Relaxed surfaces of AlSi5Co3 (Imm2)

Miller indices refer to the conventional cell with roughly a = 3.8 Å, b = 11.4 Å, c = 5.4 Å. A slab's termination, or an adsorbate's site, needn't be the most stable one. Unless it was free, the lattice is the bulk crystal's, which may come from another functional.

A (031) slab (4 Al, 12 Co and 20 Si atoms), relaxed in r2SCAN with the first 18 atoms held:
36
Lattice="3.7874 0 0 1.8937 9.8613 0 0 0 24.8952" pbc="T T F"
Si 1.894 3.31 10.123
Si 3.787 6.548 10.11
Si 3.787 0.003 10.151
Co 1.894 1.153 10.883
Co 1.894 7.603 10.856
Co 3.787 4.383 10.964
Si 3.787 2.194 11.663
Si 1.894 5.465 11.686
Al 3.787 8.769 11.681
Si 1.894 1.068 13.209
Si 1.894 7.691 13.223
Si 3.787 4.384 13.251
Co 3.787 2.123 13.956
Co 1.894 5.534 13.983
Co 3.787 8.764 14.063
Al 1.894 3.289 14.78
Si 3.787 6.576 14.763
Si 1.894 9.847 14.786
Si 3.788 2.142 7.208
Si 1.894 5.493 7.204
Si 3.789 8.798 7.219
Co 1.894 3.234 7.787
Co 3.788 6.62 7.793
Co 1.895 9.853 7.857
Si 1.894 1.087 8.599
Al 3.787 4.385 8.58
Si 1.894 7.665 8.583
Si 3.788 2.216 16.313
Si 1.895 5.457 16.313
Si 3.787 8.766 16.375
Co 3.787 0.059 17.04
Co 3.788 6.519 17.015
Co 1.894 3.283 17.154
Si 1.892 1.095 17.681
Si 3.787 4.381 17.707
Al 1.894 7.671 17.808

A (101) slab (4 Al, 12 Co and 20 Si atoms), relaxed in r2SCAN with the first 18 atoms held:
36
Lattice="6.5744 0 0 -3.2928 5.6904 0 0 0 24.8629" pbc="T T F"
Si 4.369 0.004 10.104
Al 1.088 1.887 10.11
Si -2.185 3.784 10.104
Co 2.216 3.843 10.834
Co 5.415 1.888 10.902
Co -1.078 5.633 10.902
Si 0.008 0.013 11.636
Si 3.259 1.885 11.664
Si -0.001 3.765 11.664
Si 5.46 1.896 13.199
Al 2.179 3.778 13.205
Si -1.094 5.675 13.199
Co 0.026 0.044 13.929
Co 3.306 1.834 13.996
Co -0.068 3.78 13.996
Si 1.099 1.905 14.731
Si 4.35 3.777 14.758
Si 1.09 5.656 14.758
Al 3.273 5.675 7.057
Si 3.29 1.891 7.216
Si -0.011 3.794 7.216
Co 1.111 1.927 7.751
Co 4.402 3.752 7.845
Co 1.042 5.69 7.845
Si 2.194 3.805 8.537
Si 5.49 1.871 8.559
Si -1.13 5.688 8.559
Si 3.279 1.876 16.287
Si -0.018 3.778 16.287
Al 3.273 5.675 16.287
Co 1.113 1.929 17.047
Co 4.393 3.731 17.068
Co 1.029 5.671 17.068
Si 5.479 1.861 17.657
Si 2.189 3.796 17.659
Si -1.133 5.674 17.657

A (051) slab (5 Al, 15 Co and 25 Si atoms), relaxed in r2SCAN with the first 18 atoms held:
45
Lattice="3.7874 0 0 1.8937 14.5761 0 0 0 24.8521" pbc="T T F"
Co 3.787 5.449 10.402
Si 3.787 0.997 10.539
Si 1.894 6.661 10.878
Co 1.894 2.276 11.01
Si 3.787 12.324 11.204
Si 3.787 3.46 11.551
Co 1.894 13.513 11.709
Si 1.894 9.162 11.906
Al 1.894 0.252 12.267
Co 3.787 10.39 12.499
Si 3.787 5.937 12.636
Si 1.894 11.601 12.975
Co 1.894 7.216 13.107
Si 1.894 2.688 13.301
Si 3.787 8.4 13.648
Co 3.787 3.878 13.806
Si 1.894 14.103 14.003
Al 1.894 5.192 14.364
Si 3.789 2.484 7.228
Co 1.895 3.642 7.567
Si 3.789 13.917 7.904
Al 3.789 5.036 8.061
Co 3.789 0.513 8.305
Si 1.895 10.672 8.599
Si 1.895 1.744 8.793
Co 3.788 11.911 8.928
Si 3.788 7.429 9.245
Si 1.894 13.098 9.467
Co 1.894 8.59 9.634
Si 1.895 4.237 9.797
Al 3.788 9.884 10.163
Co 1.893 0.749 14.576
Si 3.787 10.901 14.766
Si 3.786 1.955 15.049
Co 1.893 12.171 15.192
Si 1.893 7.625 15.406
Si 3.786 13.303 15.653
Co 3.787 8.82 15.862
Si 3.786 4.404 16.113
Al 1.893 10.126 16.378
Co 1.892 5.669 16.677
Si 1.892 1.276 16.752
Si 3.786 6.852 16.978
Co 3.786 2.414 17.275
Si 1.892 3.677 17.66

A (021) slab (6 Al, 18 Co and 30 Si atoms), relaxed in r2SCAN with the first 22 atoms held:
54
Lattice="3.7874 0 0 0 15.6512 0 0 0 26.3711" pbc="T T F"
Si 0 11.048 10.916
Co 0 8.692 11.159
Si 0 6.432 11.549
Si 1.894 14.295 11.543
Co 1.894 12.03 11.861
Si 0 1.82 12.171
Al 1.894 9.671 12.198
Co 0 15.18 12.58
Si 0 12.896 12.832
Si 1.894 5.062 12.869
Co 1.894 2.706 13.112
Si 1.894 0.447 13.502
Si 0 8.309 13.496
Co 0 6.044 13.814
Si 1.894 11.486 14.124
Al 0 3.686 14.151
Co 1.894 9.195 14.533
Si 1.894 6.911 14.785
Si 0 14.728 14.822
Co 0 12.373 15.065
Si 1.894 2.324 15.449
Si 0 10.113 15.455
Si 0 7.514 7.127
Si 1.894 10.538 7.805
Co 1.894 8.257 7.931
Al 1.894 5.976 8.337
Si 0 13.706 8.443
Co 0 11.464 8.662
Si 0 9.192 8.951
Si 1.894 1.337 9.138
Co 1.894 14.67 9.227
Si 1.894 12.399 9.606
Si 0 4.584 9.659
Co 0 2.354 9.903
Si 1.894 7.811 10.222
Al 0 15.64 10.246
Co 1.894 5.507 10.614
Si 1.894 3.219 10.889
Co 1.894 0.061 15.726
Si 0 5.504 16.087
Al 1.894 13.376 16.101
Co 0 3.209 16.527
Si 0 0.963 16.642
Si 1.894 8.775 16.814
Co 1.894 6.426 16.986
Si 1.894 4.176 17.259
Si 0 12.043 17.405
Co 0 9.782 17.688
Al 0 7.413 17.977
Si 1.894 15.271 18.007
Co 1.894 12.981 18.43
Si 1.894 10.709 18.519
Co 0 0.562 18.803
Si 0 13.996 19.094
